Relaxed point defects in Ca2SiO4 (I4/mmm)

Each is one defect in a periodic cell, named by the atoms that it adds and removes. Nearby atoms may have rearranged, and its site needn't be the most stable one. Unless it was free, the lattice is the bulk crystal's, which may come from another functional.

One interstitial O atom (Ca18O37Si9, charge -2), loosely relaxed in r2SCAN:
64
Lattice="-5.3498 -5.3498 -5.8191 -5.3498 5.3498 -5.8191 5.3498 -5.3498 -5.8191" pbc="T T T"
O -5.306 -5.27 -15.682
Ca -1.72 -8.9 -13.451
O -3.535 -7.097 -13.474
O -7.022 -3.552 -13.48
O -3.585 -3.555 -13.476
Ca -1.735 -5.316 -13.385
Ca -8.864 -1.787 -13.383
Ca -1.737 -1.79 -13.381
Ca -5.306 -5.309 -13.344
Ca -5.304 -1.795 -13.344
O -1.698 -3.557 -11.822
Si -3.518 -7.116 -11.672
O -1.738 -7.113 -11.672
O -3.518 -5.336 -11.669
Si -7.127 -3.55 -11.652
Si -3.479 -3.551 -11.652
O -7.09 -1.765 -11.676
O -3.516 -1.765 -11.679
O -5.303 -3.552 -11.574
O 0.047 -5.296 -11.521
O 0.043 -1.808 -11.511
Ca -1.711 -8.901 -9.999
Ca -1.717 -5.334 -9.959
Ca -8.891 -1.763 -9.956
Ca -1.721 -1.761 -9.958
O 0.042 -7.181 -9.865
O -3.502 -7.134 -9.868
Ca -5.303 -5.324 -9.892
O -3.175 -3.546 -9.946
Ca -5.299 -1.79 -9.893
O -7.099 0.029 -9.867
O -3.504 0.03 -9.869
O 0.047 -3.555 -9.821
O -5.31 -3.558 -8.764
O -1.726 -5.351 -7.657
O 1.816 -5.346 -7.657
O -1.725 -1.75 -7.653
O -5.306 1.8 -7.699
Ca -3.546 -3.55 -7.629
O -5.295 -1.426 -7.576
Ca -3.516 0.033 -7.566
Ca 0.043 -3.55 -7.546
O -3.561 1.799 -6.009
Si -5.302 -5.375 -5.868
Si -1.74 -5.337 -5.852
O 0.047 -5.323 -5.857
Si 1.833 -5.337 -5.854
O 3.611 -5.335 -5.851
O -5.302 -3.552 -5.949
O -1.728 -3.552 -5.852
O 1.82 -3.551 -5.854
O 0.045 -1.778 -5.853
Si -5.302 -1.728 -5.868
O -1.742 0.015 -5.853
Si -5.304 1.799 -5.85
O -3.517 -5.341 -5.84
O -3.517 -1.764 -5.842
Si -1.741 -1.766 -5.849
Ca -3.546 -3.552 -4.177
Ca 0.046 -3.553 -4.157
Ca -3.541 0.012 -4.136
O -2.095 1.804 -4.131
O -1.751 -1.785 -4.045
O 0.053 -0.336 -1.752

One interstitial O atom (Ca18O37Si9), loosely relaxed in r2SCAN:
64
Lattice="-5.3498 -5.3498 -5.8191 -5.3498 5.3498 -5.8191 5.3498 -5.3498 -5.8191" pbc="T T T"
O -5.321 -5.35 -15.662
O -7.129 -3.568 -13.464
O -3.547 -3.565 -13.509
Ca -1.778 -8.918 -13.357
Ca -1.756 -5.357 -13.355
Ca -5.347 -1.773 -13.355
Ca -1.757 -1.776 -13.354
Ca -8.888 -1.785 -13.35
Si -3.562 -3.568 -11.776
Si -3.55 -7.132 -11.657
O -1.767 -7.139 -11.662
O -3.546 -5.346 -11.679
Si -7.12 -3.568 -11.65
O -5.34 -3.568 -11.711
O -1.795 -3.569 -11.66
O -3.544 -1.79 -11.673
O -0.006 -8.917 -11.616
O -7.118 -1.799 -11.603
O -8.899 -0.006 -11.64
Si -7.104 -0.017 -11.649
O -5.321 0.002 -11.619
O -3.887 -3.573 -9.97
Ca -1.776 -8.917 -9.946
Ca -1.694 -5.444 -9.936
O 0.075 -3.568 -9.863
Ca -8.897 -1.798 -9.944
Ca -5.374 -1.737 -9.943
Ca -1.692 -1.685 -9.936
O -3.533 -7.124 -9.843
O 0.026 -7.136 -9.843
O -7.109 -3.569 -9.837
O -7.117 0.018 -9.841
O -3.534 -0.011 -9.843
O -2.61 -3.562 -9.24
O -1.712 -5.448 -7.591
O -5.331 -5.344 -7.63
O 1.791 -5.341 -7.64
Ca -0.011 -3.567 -7.554
O -5.331 -1.79 -7.631
O 1.791 -1.795 -7.641
O -1.711 -1.685 -7.591
O -5.348 1.783 -7.637
Ca -3.539 0 -7.531
Ca 0.003 -0.013 -7.536
Ca -3.621 -3.568 -7.379
O -1.764 -3.568 -5.861
O -3.546 1.783 -5.855
Si -5.337 -5.355 -5.828
Si 1.801 -5.351 -5.837
O 3.584 -5.344 -5.842
O 1.801 -3.567 -5.823
Si -5.338 -1.779 -5.827
O -3.549 -1.78 -5.821
Si -1.755 -1.77 -5.83
O 0.028 -1.787 -5.799
O -5.333 -0.002 -5.839
O -1.77 0.013 -5.783
Si -5.337 1.782 -5.83
O -5.334 3.567 -5.838
Ca -3.542 -3.568 -4.132
Ca 0.02 -3.567 -4.126
Ca -0.025 -0.052 -4.122
Ca -3.549 0.012 -4.125
O -1.767 -1.804 -4.022

One interstitial O atom (Ca18O37Si9, charge +2), loosely relaxed in r2SCAN:
64
Lattice="-5.3498 -5.3498 -5.8191 -5.3498 5.3498 -5.8191 5.3498 -5.3498 -5.8191" pbc="T T T"
O -5.321 -5.325 -15.672
O -3.548 -7.104 -13.462
O -3.584 -3.563 -13.542
O -7.088 -3.546 -13.454
Ca -1.737 -8.896 -13.367
Ca -1.757 -5.363 -13.382
Ca -5.343 -5.34 -13.362
Ca -5.36 -1.755 -13.377
Ca -8.884 -1.715 -13.37
Ca -1.751 -1.734 -13.372
Si -3.55 -3.548 -11.846
O -1.753 -3.532 -11.774
Si -3.549 -7.104 -11.671
O -1.77 -7.104 -11.667
O -3.535 -5.298 -11.655
Si -7.106 -3.545 -11.657
O -7.097 -1.771 -11.66
O -3.537 -1.758 -11.746
O -5.293 -3.549 -11.614
Ca -1.77 -8.881 -9.954
O -3.279 -3.314 -10.05
Ca -8.871 -1.762 -9.96
O -3.559 -7.135 -9.874
O -0.012 -7.085 -9.858
Ca -1.785 -5.333 -9.948
O -7.138 -3.553 -9.863
O -0.012 -3.543 -9.888
Ca -5.327 -1.787 -9.947
Ca -1.67 -1.663 -9.94
O -7.08 -0.008 -9.853
O -3.557 -0.008 -9.869
O -3.957 -4.196 -9.242
O -1.727 -5.322 -7.62
O 1.813 -5.304 -7.642
O -5.309 -1.753 -7.625
O -1.782 -1.775 -7.632
O -5.306 1.823 -7.647
Ca 0.018 -3.544 -7.546
Ca -3.54 0.024 -7.543
Ca -3.496 -3.49 -7.304
O 0.016 -1.765 -5.857
O -5.34 0.031 -5.852
O -1.772 0.02 -5.851
Si -5.321 1.809 -5.859
O -3.546 1.808 -5.856
Si -5.332 -5.327 -5.826
O -3.534 -5.331 -5.821
Si -1.741 -5.345 -5.821
O 0.033 -5.337 -5.843
Si 1.809 -5.325 -5.845
O 3.579 -5.319 -5.807
O -5.335 -3.536 -5.821
O -1.738 -3.548 -5.799
O 1.802 -3.544 -5.841
Si -1.764 -1.762 -5.833
Si -5.345 -1.741 -5.824
O -3.552 -1.735 -5.792
O -5.318 3.589 -5.825
Ca -0.146 -0.133 -4.159
Ca 0.023 -3.566 -4.139
Ca -3.543 -3.549 -4.136
Ca -3.563 0.036 -4.141
O -1.781 -1.783 -4.028
O -0.031 -0.027 -1.768

One interstitial O atom (Ca18O37Si9, charge -1, atomic moments summing to 0.9 μB), loosely relaxed in r2SCAN:
64
Lattice="-5.3498 -5.3498 -5.8191 -5.3498 5.3498 -5.8191 5.3498 -5.3498 -5.8191" pbc="T T T"
O -5.335 -5.333 -15.657
O -7.118 -3.567 -13.457
O -3.57 -7.119 -13.448
O -3.519 -3.567 -13.445
Ca -5.335 -5.328 -13.337
Ca -1.775 -5.334 -13.327
Ca -8.898 -1.797 -13.339
Ca -5.335 -1.806 -13.337
Ca -1.775 -1.8 -13.327
O -1.78 -7.155 -11.656
O -5.36 -3.567 -11.717
O -0.002 -8.917 -11.634
O -3.553 -5.355 -11.636
Si -7.127 -3.567 -11.624
Si -3.571 -3.567 -11.645
O -1.783 -3.568 -11.576
O -3.553 -1.78 -11.636
O -8.91 -0.007 -11.642
Si -7.122 -0.037 -11.647
O -5.34 -0.002 -11.613
O -7.13 -1.816 -11.518
Ca -1.758 -5.444 -9.91
O -3.859 -3.568 -9.89
O 0.247 -3.568 -9.877
Ca -8.905 -1.788 -9.927
Ca -5.363 -1.767 -9.928
Ca -1.757 -1.691 -9.911
O 0.015 -7.152 -9.838
O -3.556 0.018 -9.833
O -7.132 0.059 -9.835
O -2.034 -3.567 -8.915
O -1.725 -5.613 -7.557
O 1.78 -5.364 -7.629
Ca -0.092 -3.567 -7.601
O -5.35 -1.773 -7.625
O -1.725 -1.522 -7.557
O -5.384 1.783 -7.621
Ca -3.634 -3.568 -7.511
Ca 3.551 -3.567 -7.524
Ca -3.549 0.014 -7.52
O -1.787 -3.568 -5.929
O -3.538 1.782 -5.914
Si -5.342 -5.351 -5.824
Si 1.779 -5.343 -5.832
O 3.57 -5.329 -5.838
O 1.779 -3.567 -5.838
Si -5.342 -1.784 -5.824
O -3.56 -1.778 -5.824
O 0.01 -1.783 -5.793
Si 1.778 -1.792 -5.832
Si -1.772 -1.749 -5.828
O -5.348 -0.006 -5.819
Si -5.328 1.782 -5.802
O -5.348 3.57 -5.82
O -1.78 0.03 -5.699
Ca -3.543 -3.568 -4.133
Ca -0.005 -3.568 -4.132
Ca 3.568 -3.568 -4.122
Ca -3.554 0.003 -4.107
Ca -0.013 -0.019 -4.108
O -1.781 -1.845 -4.016
O 1.794 -1.805 -4.014
O -1.782 1.782 -3.979
O -0.002 -0.011 -1.806

One interstitial O atom (Ca18O37Si9, charge +1, atomic moments summing to 0.9 μB), loosely relaxed in r2SCAN:
64
Lattice="-5.3498 -5.3498 -5.8191 -5.3498 5.3498 -5.8191 5.3498 -5.3498 -5.8191" pbc="T T T"
O -5.331 -5.357 -15.663
O -3.556 -7.12 -13.452
O -7.101 -3.567 -13.46
O -3.548 -3.566 -13.511
Ca -1.778 -8.918 -13.353
Ca -5.339 -5.353 -13.353
Ca -1.753 -5.36 -13.357
Ca -8.9 -1.79 -13.353
Ca -5.339 -1.782 -13.353
Ca -1.753 -1.775 -13.357
Si -3.549 -3.568 -11.796
Si -3.553 -7.136 -11.657
O -1.768 -7.137 -11.663
Si -7.119 -3.568 -11.656
O -5.319 -3.567 -11.667
O -0.009 -8.917 -11.609
O -3.544 -5.332 -11.646
O -1.801 -3.568 -11.639
O -7.114 -1.79 -11.634
O -3.544 -1.803 -11.644
O -8.9 -0.008 -11.635
Si -7.111 -0.008 -11.643
Ca -1.672 -5.464 -9.962
Ca -1.672 -1.671 -9.96
Ca -1.776 -8.917 -9.948
O -3.545 -7.124 -9.851
O -3.802 -3.57 -9.922
O 0.073 -3.569 -9.863
Ca -8.897 -1.796 -9.948
Ca -5.39 -1.727 -9.945
O -3.545 -0.011 -9.851
O 0.018 -7.129 -9.844
O -7.109 -3.567 -9.846
O -7.112 0.009 -9.845
O -2.608 -3.569 -9.196
O -1.736 -5.425 -7.611
O 1.793 -5.364 -7.633
O -5.325 -5.335 -7.633
Ca -0.009 -3.567 -7.552
O -5.324 -1.8 -7.634
O -1.736 -1.709 -7.611
O -5.355 1.783 -7.632
Ca -3.55 0.004 -7.534
Ca -3.646 -3.566 -7.337
O -1.769 -3.568 -5.855
O -3.545 1.783 -5.86
Si -5.339 -5.356 -5.829
O 0.02 -5.353 -5.822
Si 1.796 -5.349 -5.837
O 3.581 -5.348 -5.843
O 1.795 -3.567 -5.837
Si -5.339 -1.779 -5.829
O -3.55 -1.777 -5.815
Si -1.761 -1.776 -5.825
O 0.02 -1.782 -5.822
O -5.334 -0.004 -5.845
O -1.765 0.006 -5.813
Si -5.333 1.782 -5.828
O -5.335 3.568 -5.844
Ca -3.549 -3.567 -4.133
Ca 0.017 -3.567 -4.13
Ca -0.041 -0.06 -4.126
Ca -3.547 0.012 -4.129
O -1.762 -1.796 -4.026
